Relaxed structures: P63/mmc Re(0001) on Fddd TiSi2(001)

3 cells of Re(0001) on 1 of TiSi2(001), with [01-10] along [110]; the film is strained by +0.3% and −0.3% in the plane and +0.1% along its normal. The learned potential PET-MAD placed the film on the substrate, for up to three pairs of terminations. DFT then relaxed up to 6 Å on each side of the interface, with the rest of the substrate held and the rest of the film rigid, and the same atoms of each slab alone.

The interface (Re18Si12Ti6), relaxed in r2SCAN+rVV10:
36
Lattice="4.7565 0 0 2.3574 4.1312 0 0 0 38.4" pbc="T T F"
Ti 7.11 4.13 7.34
Si 2.381 1.488 7.362
Si 4.732 2.642 7.364
Ti 4.735 4.131 9.443
Si 4.777 1.376 9.47
Si 2.334 2.752 9.469
Si 1.158 0.661 11.575
Ti 3.556 2.065 11.578
Si 5.951 3.47 11.575
Si 3.54 0.662 13.703
Ti 1.189 2.069 13.692
Si 3.598 3.475 13.697
Ti 0.017 0.004 15.85
Si 2.422 1.429 15.826
Si 4.717 2.712 15.814
Ti 2.294 0.008 17.904
Si 4.7 1.331 18.057
Si 2.27 2.77 18.061
Re 1.437 1.313 20.137
Re 3.811 2.68 20.089
Re 6.189 4.054 20.189
Re 4.619 1.321 22.283
Re 2.237 2.687 22.284
Re 4.595 4.063 22.269
Re 1.446 1.299 24.581
Re 3.815 2.683 24.598
Re 6.184 4.058 24.563
Re 4.605 1.313 26.751
Re 2.22 2.69 26.751
Re 4.591 4.067 26.751
Re 1.433 1.314 29.012
Re 3.804 2.691 29.012
Re 6.175 4.068 29.012
Re 4.602 1.317 31.133
Re 2.217 2.693 31.133
Re 4.588 4.071 31.133

The strained slab of P63/mmc Re(0001) alone (Re18), relaxed in r2SCAN+rVV10:
18
Lattice="4.7565 0 0 2.3574 4.1312 0 0 0 24" pbc="T T F"
Re 1.492 1.324 6.547
Re 3.864 2.701 6.547
Re 6.235 4.078 6.547
Re 4.663 1.323 8.633
Re 2.278 2.7 8.633
Re 4.65 4.077 8.633
Re 1.482 1.342 10.948
Re 3.853 2.719 10.948
Re 6.224 4.096 10.948
Re 4.643 1.358 13.107
Re 2.258 2.735 13.107
Re 4.629 4.112 13.107
Re 1.471 1.359 15.369
Re 3.842 2.736 15.369
Re 6.213 4.113 15.369
Re 4.64 1.361 17.489
Re 2.255 2.738 17.489
Re 4.626 4.115 17.489
